Relaxed structures from a DFT study of the aqueous equilibrium [GaF2(H2O)4]⁺ ⇌ [GaF2(OH)(H2O)3] + H⁺

They can include metastable forms and fragments. Learned potentials proposed many of the starting structures.

A dissolved species (2 F, 1 Ga, 8 H and 4 O atoms, charge +1, singlet), relaxed in B3LYP-D4 in a continuum of water:
15
pbc="F F F"
Ga 0 0 0
F 1.478 0.931 0.565
F -1.479 -0.931 -0.563
O 1.053 -0.707 -1.617
O -1.054 0.707 1.617
O 0.635 -1.649 1.051
O -0.634 1.649 -1.05
H 1.156 -1.463 1.85
H 1.79 -0.146 -1.915
H -1.79 0.146 1.916
H -1.156 1.462 -1.85
H -0.523 0.906 2.407
H 0.073 2.259 -1.325
H 0.522 -0.902 -2.409
H -0.071 -2.262 1.322

A dissolved species (2 F, 1 Ga, 8 H and 4 O atoms, charge +1, singlet), relaxed in B3LYP-D4 in a continuum of water:
15
pbc="F F F"
Ga -0.032 0.376 -0.512
F -0.762 2.055 -0.707
F 0.581 0.109 -2.227
O -0.474 0.461 1.496
O -1.85 -0.486 -0.91
O 0.564 -1.535 -0.039
O 1.798 1.121 0.043
H -0.952 -0.303 1.865
H -1 1.246 1.728
H -2.035 -1.33 -0.464
H -2.619 0.087 -0.742
H 1.083 -1.953 -0.749
H 1.086 -1.639 0.776
H 2.539 0.834 -0.519
H 2.072 0.957 0.962

A dissolved species (2 F, 1 Ga, 8 H and 4 O atoms, charge +1, singlet), relaxed in B3LYP-D4 in a continuum of water:
15
pbc="F F F"
Ga 0.445 0.404 0.269
F 2.081 0.967 -0.359
F 0.536 1.008 2.005
O -0.476 2.138 -0.317
O 0.038 -0.285 -1.626
O 1.266 -1.415 0.772
O -1.417 -0.365 0.711
H 0.829 -0.303 -2.193
H -1.655 -1.23 0.335
H 1.703 -1.89 0.044
H -1.064 2.54 0.346
H -0.996 2.08 -1.138
H 0.66 -2.054 1.185
H -0.371 -1.164 -1.701
H -1.58 -0.43 1.668

A dissolved species (2 F, 1 Ga, 8 H and 4 O atoms, charge +1, singlet), relaxed in B3LYP-D4 in a continuum of water:
15
pbc="F F F"
Ga -0.002 0.06 -0.129
F -0.787 1.599 0.491
F 0.777 -1.473 -0.774
O 1.305 0.08 1.461
O -1.268 0.058 -1.743
O -1.359 -1.058 0.94
O 1.322 1.183 -1.222
H 1.516 2.064 -0.858
H -1.689 -0.635 1.752
H 0.95 0.461 2.283
H -1.428 -0.821 -2.129
H -1.06 -1.946 1.199
H 2.184 0.762 -1.388
H -2.145 0.45 -1.587
H 1.683 -0.784 1.704

A dissolved species with 12 outer waters (2 F, 1 Ga, 32 H and 16 O atoms, charge +1, singlet), relaxed in B3LYP-D4 in a continuum of water:
51
pbc="F F F"
Ga -0.968 -0.024 -0.349
F -2.078 1.427 0.104
F 0.184 -1.498 -0.777
O -0.192 -0.054 1.487
O -1.705 -0.048 -2.228
O -2.477 -1.279 0.128
O 0.477 1.278 -0.932
H 0.666 2.015 -0.258
H -2.853 -1.177 1.055
H -0.72 0.217 2.283
H -1.951 -0.952 -2.585
H -2.26 -2.229 -0.016
H 1.336 0.794 -1.078
H -1.127 0.394 -2.899
H 0.467 -0.761 1.749
O -2.434 -2.46 -3.081
H -2.096 -3.047 -2.366
H -1.974 -2.747 -3.885
O -1.4 -3.609 -0.797
H -0.585 -3.059 -0.771
H -1.175 -4.476 -0.427
O -1.544 3.117 2.026
H -1.839 2.556 1.263
H -2.138 3.882 2.048
O 0.113 1.374 -3.687
H 0.315 1.721 -2.793
H -0.176 2.136 -4.213
O -1.67 0.875 3.534
H -1.682 1.803 3.191
H -1.294 0.909 4.427
O -3.515 -0.896 2.523
H -2.908 -0.275 2.989
H -3.54 -1.693 3.074
O 2.523 -0.396 -1.423
H 1.798 -1.045 -1.292
H 2.636 -0.308 -2.402
O 1.668 -1.779 2.215
H 2.467 -1.367 1.803
H 1.589 -2.652 1.801
O 0.984 3.147 0.816
H 0.15 3.251 1.325
H 1.622 2.715 1.437
O 3.676 -0.342 1.025
H 4.612 -0.591 1.053
H 3.416 -0.343 0.071
O 2.476 -0.031 -4.135
H 1.662 0.524 -4.109
H 3.164 0.544 -4.502
O 2.802 1.871 2.432
H 2.361 1.501 3.212
H 3.138 1.087 1.937

A dissolved species (2 F, 1 Ga, 5 H and 3 O atoms, singlet), relaxed in B3LYP-D4 in a continuum of water:
11
pbc="F F F"
Ga -0.075 0.125 0.152
F -0.988 1.401 -0.776
F -0.612 -0.073 1.881
O 1.305 -0.829 -0.587
O -1.596 -1.238 -0.395
O 1.328 1.534 0.805
H 0.981 -1.626 -1.033
H 0.948 2.314 1.245
H -1.707 -1.355 -1.355
H 1.898 1.883 0.098
H -1.482 -2.135 -0.035

A dissolved species (2 F, 1 Ga, 3 H and 2 O atoms, singlet), relaxed in B3LYP-D4 in a continuum of water:
8
pbc="F F F"
Ga -0.196 -0.132 -0.62
F 0.67 -1.684 -0.928
F -1.918 -0.308 -1.111
O 0.566 1.42 -1.15
O -0.379 -0.06 1.346
H 1.534 1.358 -1.172
H -0.665 -0.878 1.793
H 0.387 0.283 1.843

A dissolved species (2 F, 1 Ga, 5 H and 3 O atoms, singlet), relaxed in B3LYP-D4 in a continuum of water:
11
pbc="F F F"
Ga -0.04 -0.121 0.162
F 0.64 -1.689 -0.478
F -0.16 -0.008 1.976
O 1.951 0.563 0.321
O -1.984 -0.901 0.151
O -0.615 1.219 -0.949
H 2.471 0.479 -0.497
H -2.1 -1.714 0.672
H 0.121 1.789 -1.214
H -2.323 -1.109 -0.737
H 2.04 1.493 0.593

A dissolved species (2 F, 1 Ga, 5 H and 3 O atoms, singlet), relaxed in B3LYP-D4 in a continuum of water:
11
pbc="F F F"
Ga 0.079 0.017 -0.296
F 0.769 -0.211 -1.961
F -1.018 1.461 -0.101
O -1.64 -1.077 -0.864
O 1.683 1.309 0.187
O 0.573 -1.227 0.958
H -2.465 -0.567 -0.792
H -1.773 -1.872 -0.318
H 1.4 2.21 0.421
H 2.209 0.992 0.942
H 0.183 -1.034 1.824

A dissolved species (2 F, 1 Ga, 7 H and 4 O atoms, singlet), relaxed in B3LYP-D4 in a continuum of water:
14
pbc="F F F"
Ga -0.644 -0.002 -0.136
F -0.68 -1.833 0.216
F -2.486 0.147 -0.396
O -0.277 1.805 -0.436
O 1.499 -0.331 0.185
O -0.295 -0.523 -2.149
O -0.84 0.282 1.95
H 0.672 1.985 -0.481
H 1.627 -1.203 0.596
H 0.135 -1.386 -2.271
H -0.399 1.085 2.275
H 0.256 0.12 -2.626
H 1.926 0.304 0.785
H -0.493 -0.45 2.487

A dissolved species (2 F, 1 Ga, 5 H and 3 O atoms, singlet), relaxed in B3LYP-D4 in a continuum of water:
11
pbc="F F F"
Ga 0.068 0.11 -0.149
F 0.746 -0.153 -1.819
F -0.972 1.597 0.037
O -1.671 -0.907 -0.777
O 1.799 1.198 0.297
O 0.442 -0.99 1.269
H -2.405 -0.88 -0.14
H -1.542 -1.847 -0.99
H 1.98 1.935 -0.311
H 1.812 1.585 1.19
H -0.257 -1.649 1.393

A dissolved species with 12 outer waters (2 F, 1 Ga, 29 H and 15 O atoms, singlet), relaxed in B3LYP-D4 in a continuum of water:
47
pbc="F F F"
Ga -1.059 -0.288 -1.276
F -0.523 -1.446 -2.587
F -2.758 0.437 -1.326
O -1.861 -1.892 -0.278
O -0.398 1.238 -2.416
O 0.086 0.122 0.147
H -2.171 -1.623 0.641
H -1.169 -2.606 -0.141
H 0.541 1.108 -2.752
H -0.41 2.125 -1.965
H -0.332 -0.097 0.994
O -2.129 1.489 2.537
H -2.317 1.973 1.695
H -1.209 1.739 2.785
O 3.028 -1.48 -2.451
H 2.717 -1.614 -1.517
H 3.995 -1.505 -2.404
O -2.75 2.723 0.147
H -2.861 1.919 -0.404
H -1.946 3.145 -0.226
O -2.637 -1.12 2.119
H -2.182 -1.62 2.814
H -2.408 -0.164 2.288
O 2.058 0.895 -3.32
H 2.646 1.592 -2.99
H 2.45 0.043 -2.987
O 2.009 -1.79 0.043
H 2.633 -1.693 0.799
H 1.36 -1.043 0.12
O -0.358 3.557 -1.033
H 0.381 3.306 -0.423
H -0.107 4.394 -1.45
O 0.465 2.268 3.233
H 0.907 2.324 2.352
H 0.942 1.572 3.709
O 0.07 -3.694 0.029
H 0.026 -4.157 0.879
H 0.853 -3.089 0.097
O 3.813 -1.55 2.129
H 3.435 -1.802 2.987
H 4.104 -0.633 2.253
O 1.387 2.359 0.643
H 2.327 2.27 0.425
H 0.959 1.485 0.398
O -3.965 -2.956 -1.811
H -3.242 -2.601 -1.249
H -4.398 -3.623 -1.258

A dissolved species with 12 outer waters (2 F, 1 Ga, 31 H and 16 O atoms, singlet), relaxed in B3LYP-D4 in a continuum of water:
50
pbc="F F F"
Ga -0.734 -1.234 0.002
F -0.723 -3.17 0.031
F -2.531 -1.265 -0.594
O -0.544 0.668 -0.008
O 1.195 -1.381 0.801
O -0.016 -1.354 -1.92
O -1.428 -1.318 1.935
H -0.02 0.943 0.768
H 1.376 -2.279 1.182
H -0.173 -2.251 -2.315
H -1.968 -0.506 2.215
H -0.424 -0.676 -2.548
H 1.877 -1.223 0.082
H -0.73 -1.42 2.601
O -2.79 0.794 2.669
H -2.894 1.326 1.847
H -2.09 1.267 3.184
O 2.723 -0.959 -1.316
H 2.929 0.004 -1.366
H 1.886 -1.061 -1.815
O 0.48 2.187 -1.894
H 0.087 1.616 -1.16
H 0.151 3.084 -1.734
O 3.089 1.78 -1.356
H 3.666 2.176 -2.026
H 2.159 2.023 -1.614
O -2.755 2.104 0.194
H -2.502 3.038 0.245
H -1.893 1.596 0.093
O 1.24 1.03 2.264
H 1.367 0.11 1.954
H 2.032 1.532 1.95
O -1.04 0.506 -3.488
H -0.507 1.236 -3.101
H -1.94 0.63 -3.094
O 1.186 -3.93 1.715
H 1.832 -4.54 1.326
H 0.426 -3.922 1.089
O -3.454 0.666 -2.153
H -3.189 -0.123 -1.622
H -3.351 1.387 -1.498
O -0.67 1.992 3.94
H -0.505 1.673 4.84
H 0.067 1.623 3.393
O -0.569 -3.939 -2.511
H 0.208 -4.489 -2.693
H -0.653 -3.92 -1.531
O 3.422 2.383 1.296
H 3.346 2.24 0.32
H 3.349 3.342 1.417
